Relaxed structures from a DFT study of GaN (P63mc); wurtzite structure, in shear on (11-20) along [0001]

They can include metastable forms, forms that only their symmetry keeps from distorting, and reference structures, such as a clean host or a free molecule. Many lattices were held, and may come from another functional.

The crystal (GaN), relaxed in r2SCAN with its shear strain held at 1.4% and its other strains free:
{"group": "Cc", "cell": {"a": 3.187, "b": 5.521, "c": 5.192, "beta": 90.8}, "sites": [["Ga", "4a", 0.001, 0.3333, 0.0002], ["N", "4a", 0.499, 0.1666, 0.8768]]}

The crystal (GaN), relaxed in r2SCAN with its shear strain held at 3.5% and its other strains free:
{"group": "Cc", "cell": {"a": 3.187, "b": 5.522, "c": 5.193, "beta": 92.01}, "sites": [["Ga", "4a", 0.0023, 0.3333, 0.0002], ["N", "4a", 0.4977, 0.1665, 0.8768]]}

The crystal (GaN), relaxed in r2SCAN with its shear strain held at 7% and its other strains free:
{"group": "Cc", "cell": {"a": 3.188, "b": 5.525, "c": 5.194, "beta": 94.01}, "sites": [["Ga", "4a", 0.0046, 0.3331, 0.0003], ["N", "4a", 0.4954, 0.1657, 0.8767]]}

The crystal (GaN), relaxed in r2SCAN with its shear strain held at 10.5% and its other strains free:
{"group": "Cc", "cell": {"a": 3.189, "b": 5.532, "c": 5.196, "beta": 96.02}, "sites": [["Ga", "4a", 0.0069, 0.333, 0.0005], ["N", "4a", 0.4931, 0.1649, 0.8765]]}

The crystal (GaN), relaxed in r2SCAN with its shear strain held at 14% and its other strains free:
{"group": "Cc", "cell": {"a": 3.19, "b": 5.541, "c": 5.199, "beta": 98.04}, "sites": [["Ga", "4a", 0.009, 0.3331, 0.0007], ["N", "4a", 0.491, 0.1636, 0.8763]]}

The crystal (GaN), relaxed in r2SCAN with its shear strain held at 17.5% and its other strains free:
{"group": "Cc", "cell": {"a": 3.193, "b": 5.551, "c": 5.205, "beta": 100.06}, "sites": [["Ga", "4a", 0.0112, 0.3326, 0.0011], ["N", "4a", 0.4888, 0.1616, 0.8759]]}

The crystal (GaN), relaxed in r2SCAN with its shear strain held at 21% and its other strains free:
{"group": "Cc", "cell": {"a": 3.193, "b": 5.566, "c": 5.213, "beta": 102.1}, "sites": [["Ga", "4a", 0.0136, 0.3324, 0.0016], ["N", "4a", 0.4864, 0.1595, 0.8754]]}

The crystal (GaN), relaxed in r2SCAN with its shear strain held at 24.5% and its other strains free:
{"group": "Cc", "cell": {"a": 3.193, "b": 5.585, "c": 5.222, "beta": 104.15}, "sites": [["Ga", "4a", 0.016, 0.3324, 0.0023], ["N", "4a", 0.484, 0.1572, 0.8747]]}

The crystal (GaN), relaxed in r2SCAN with its shear strain held at 28% and its other strains free:
{"group": "Cc", "cell": {"a": 3.195, "b": 5.606, "c": 5.235, "beta": 106.22}, "sites": [["Ga", "4a", 0.0184, 0.3325, 0.0032], ["N", "4a", 0.4816, 0.1545, 0.8738]]}

The crystal (GaN), relaxed in r2SCAN with its shear strain held at 31.5% and its other strains free:
{"group": "Cc", "cell": {"a": 3.195, "b": 5.63, "c": 5.222, "beta": 107.2}, "sites": [["Ga", "4a", 0.2336, 0.4173, 0.0044], ["N", "4a", 0.1434, 0.0983, 0.8726]]}

The crystal (GaN), relaxed in r2SCAN with its shear strain held at 35% and its other strains free:
{"group": "Cc", "cell": {"a": 3.187, "b": 5.658, "c": 5.132, "beta": 105.08}, "sites": [["Ga", "4a", 0.2323, 0.4163, 0.0062], ["N", "4a", 0.1447, 0.101, 0.8708]]}

The crystal (GaN), relaxed in r2SCAN with its shear strain held at 38.5% and its other strains free:
{"group": "Cc", "cell": {"a": 3.161, "b": 5.693, "c": 5.043, "beta": 102.44}, "sites": [["Ga", "4a", 0.2304, 0.4145, 0.0094], ["N", "4a", 0.1466, 0.1041, 0.8676]]}

The crystal (GaN), relaxed in r2SCAN with its shear strain held at 39.38% and its other strains free:
{"group": "Cc", "cell": {"a": 3.144, "b": 5.705, "c": 5.02, "beta": 101.51}, "sites": [["Ga", "4a", 0.2291, 0.4135, 0.0108], ["N", "4a", 0.1479, 0.1047, 0.8662]]}

The crystal (GaN), relaxed in r2SCAN with its shear strain held at 36.8% and its other strains free:
{"group": "Cc", "cell": {"a": 3.175, "b": 5.674, "c": 5.085, "beta": 103.78}, "sites": [["Ga", "4a", 0.2311, 0.4159, 0.0079], ["N", "4a", 0.1459, 0.1029, 0.8691]]}

The crystal (GaN), relaxed in PBEsol with its shear strain held at 1.4% and its other strains free:
{"group": "Cc", "cell": {"a": 3.185, "b": 5.518, "c": 5.19, "beta": 90.8}, "sites": [["Ga", "4a", 0.0009, 0.3333, 0.0002], ["N", "4a", 0.4991, 0.1666, 0.8768]]}

The crystal (GaN), relaxed in PBEsol with its shear strain held at 3.5% and its other strains free:
{"group": "Cc", "cell": {"a": 3.186, "b": 5.519, "c": 5.191, "beta": 92.01}, "sites": [["Ga", "4a", 0.0024, 0.3333, 0.0002], ["N", "4a", 0.4976, 0.1664, 0.8768]]}

The crystal (GaN), relaxed in PBEsol with its shear strain held at 7% and its other strains free:
{"group": "Cc", "cell": {"a": 3.186, "b": 5.523, "c": 5.192, "beta": 94.01}, "sites": [["Ga", "4a", 0.0047, 0.3332, 0.0003], ["N", "4a", 0.4953, 0.1658, 0.8767]]}

The crystal (GaN), relaxed in PBEsol with its shear strain held at 10.5% and its other strains free:
{"group": "Cc", "cell": {"a": 3.187, "b": 5.529, "c": 5.193, "beta": 96.03}, "sites": [["Ga", "4a", 0.0071, 0.333, 0.0005], ["N", "4a", 0.4929, 0.1648, 0.8765]]}

The crystal (GaN), relaxed in PBEsol with its shear strain held at 14% and its other strains free:
{"group": "Cc", "cell": {"a": 3.188, "b": 5.538, "c": 5.196, "beta": 98.04}, "sites": [["Ga", "4a", 0.0094, 0.3328, 0.0007], ["N", "4a", 0.4906, 0.1634, 0.8763]]}

The crystal (GaN), relaxed in PBEsol with its shear strain held at 17.5% and its other strains free:
{"group": "Cc", "cell": {"a": 3.189, "b": 5.55, "c": 5.2, "beta": 100.07}, "sites": [["Ga", "4a", 0.0118, 0.3325, 0.0011], ["N", "4a", 0.4882, 0.1616, 0.8759]]}

The crystal (GaN), relaxed in PBEsol with its shear strain held at 21% and its other strains free:
{"group": "Cc", "cell": {"a": 3.19, "b": 5.565, "c": 5.207, "beta": 102.11}, "sites": [["Ga", "4a", 0.0142, 0.3321, 0.0015], ["N", "4a", 0.4858, 0.1593, 0.8755]]}

The crystal (GaN), relaxed in PBEsol with its shear strain held at 24.5% and its other strains free:
{"group": "Cc", "cell": {"a": 3.19, "b": 5.583, "c": 5.216, "beta": 104.16}, "sites": [["Ga", "4a", 0.0168, 0.3319, 0.0022], ["N", "4a", 0.4832, 0.1568, 0.8748]]}

The crystal (GaN), relaxed in PBEsol with its shear strain held at 28% and its other strains free:
{"group": "Cc", "cell": {"a": 3.19, "b": 5.606, "c": 5.231, "beta": 106.24}, "sites": [["Ga", "4a", 0.0194, 0.3316, 0.003], ["N", "4a", 0.4806, 0.1539, 0.874]]}

The crystal (GaN), relaxed in PBEsol with its shear strain held at 31.5% and its other strains free:
{"group": "Cc", "cell": {"a": 3.186, "b": 5.631, "c": 5.214, "beta": 107.08}, "sites": [["Ga", "4a", 0.2319, 0.4179, 0.0043], ["N", "4a", 0.1451, 0.0987, 0.8727]]}

The crystal (GaN), relaxed in PBEsol with its shear strain held at 38.5% and its other strains free:
{"group": "Cc", "cell": {"a": 3.128, "b": 5.701, "c": 5.032, "beta": 101.79}, "sites": [["Ga", "4a", 0.2264, 0.4143, 0.0106], ["N", "4a", 0.1506, 0.1044, 0.8664]]}

The crystal (GaN), relaxed in PBEsol with its shear strain held at 35% and its other strains free:
{"group": "Cc", "cell": {"a": 3.171, "b": 5.66, "c": 5.12, "beta": 104.84}, "sites": [["Ga", "4a", 0.2297, 0.417, 0.0066], ["N", "4a", 0.1473, 0.1016, 0.8704]]}

The crystal (GaN), relaxed in RPBE with its shear strain held at 1.4% and its other strains free:
{"group": "Cc", "cell": {"a": 3.246, "b": 5.62, "c": 5.286, "beta": 90.8}, "sites": [["Ga", "4a", 0.4992, 0.1667, 0.4999], ["N", "4a", 0.0008, 0.3334, 0.6231]]}

The crystal (GaN), relaxed in RPBE with its shear strain held at 3.5% and its other strains free:
{"group": "Cc", "cell": {"a": 3.246, "b": 5.622, "c": 5.287, "beta": 92.01}, "sites": [["Ga", "4a", 0.0021, 0.3333, 0.0001], ["N", "4a", 0.4979, 0.1665, 0.8769]]}

The crystal (GaN), relaxed in RPBE with its shear strain held at 7% and its other strains free:
{"group": "Cc", "cell": {"a": 3.247, "b": 5.626, "c": 5.288, "beta": 94.01}, "sites": [["Ga", "4a", 0.0041, 0.3333, 0.0002], ["N", "4a", 0.4959, 0.1659, 0.8768]]}

The crystal (GaN), relaxed in RPBE with its shear strain held at 10.5% and its other strains free:
{"group": "Cc", "cell": {"a": 3.249, "b": 5.631, "c": 5.29, "beta": 96.02}, "sites": [["Ga", "4a", 0.0062, 0.3333, 0.0004], ["N", "4a", 0.4938, 0.165, 0.8766]]}

The crystal (GaN), relaxed in RPBE with its shear strain held at 14% and its other strains free:
{"group": "Cc", "cell": {"a": 3.251, "b": 5.64, "c": 5.294, "beta": 98.03}, "sites": [["Ga", "4a", 0.0082, 0.3332, 0.0006], ["N", "4a", 0.4918, 0.1637, 0.8764]]}

The crystal (GaN), relaxed in RPBE with its shear strain held at 17.5% and its other strains free:
{"group": "Cc", "cell": {"a": 3.255, "b": 5.651, "c": 5.3, "beta": 100.05}, "sites": [["Ga", "4a", 0.0103, 0.333, 0.0009], ["N", "4a", 0.4897, 0.162, 0.8761]]}

The crystal (GaN), relaxed in RPBE with its shear strain held at 21% and its other strains free:
{"group": "Cc", "cell": {"a": 3.258, "b": 5.666, "c": 5.308, "beta": 102.07}, "sites": [["Ga", "4a", 0.0122, 0.333, 0.0013], ["N", "4a", 0.4878, 0.1599, 0.8757]]}

The crystal (GaN), relaxed in RPBE with its shear strain held at 24.5% and its other strains free:
{"group": "Cc", "cell": {"a": 3.263, "b": 5.683, "c": 5.318, "beta": 104.1}, "sites": [["Ga", "4a", 0.0142, 0.3329, 0.002], ["N", "4a", 0.4858, 0.1575, 0.875]]}

The crystal (GaN), relaxed in RPBE with its shear strain held at 28% and its other strains free:
{"group": "Cc", "cell": {"a": 3.267, "b": 5.703, "c": 5.333, "beta": 106.15}, "sites": [["Ga", "4a", 0.0161, 0.3331, 0.0028], ["N", "4a", 0.4839, 0.1551, 0.8742]]}

The crystal (GaN), relaxed in RPBE with its shear strain held at 31.5% and its other strains free:
{"group": "Cc", "cell": {"a": 3.271, "b": 5.729, "c": 5.331, "beta": 107.44}, "sites": [["Ga", "4a", 0.2359, 0.4163, 0.0039], ["N", "4a", 0.1411, 0.0976, 0.8731]]}

The crystal (GaN), relaxed in RPBE with its shear strain held at 35% and its other strains free:
{"group": "Cc", "cell": {"a": 3.274, "b": 5.757, "c": 5.241, "beta": 105.56}, "sites": [["Ga", "4a", 0.2357, 0.415, 0.0054], ["N", "4a", 0.1413, 0.1, 0.8716]]}

The crystal (GaN), relaxed in RPBE with its shear strain held at 42% and its other strains free:
{"group": "Cc", "cell": {"a": 3.25, "b": 5.839, "c": 5.094, "beta": 100.61}, "sites": [["Ga", "4a", 0.2388, 0.4081, 0.012], ["N", "4a", 0.1382, 0.1051, 0.865]]}

The crystal (GaN), relaxed in RPBE with its shear strain held at 40.25% and its other strains free:
{"group": "Cc", "cell": {"a": 3.262, "b": 5.816, "c": 5.125, "beta": 102.08}, "sites": [["Ga", "4a", 0.2374, 0.4105, 0.0097], ["N", "4a", 0.1396, 0.1038, 0.8673]]}

The crystal (GaN), relaxed in RPBE with its shear strain held at 38.5% and its other strains free:
{"group": "Cc", "cell": {"a": 3.268, "b": 5.794, "c": 5.162, "beta": 103.34}, "sites": [["Ga", "4a", 0.2365, 0.4123, 0.0081], ["N", "4a", 0.1405, 0.1025, 0.8689]]}
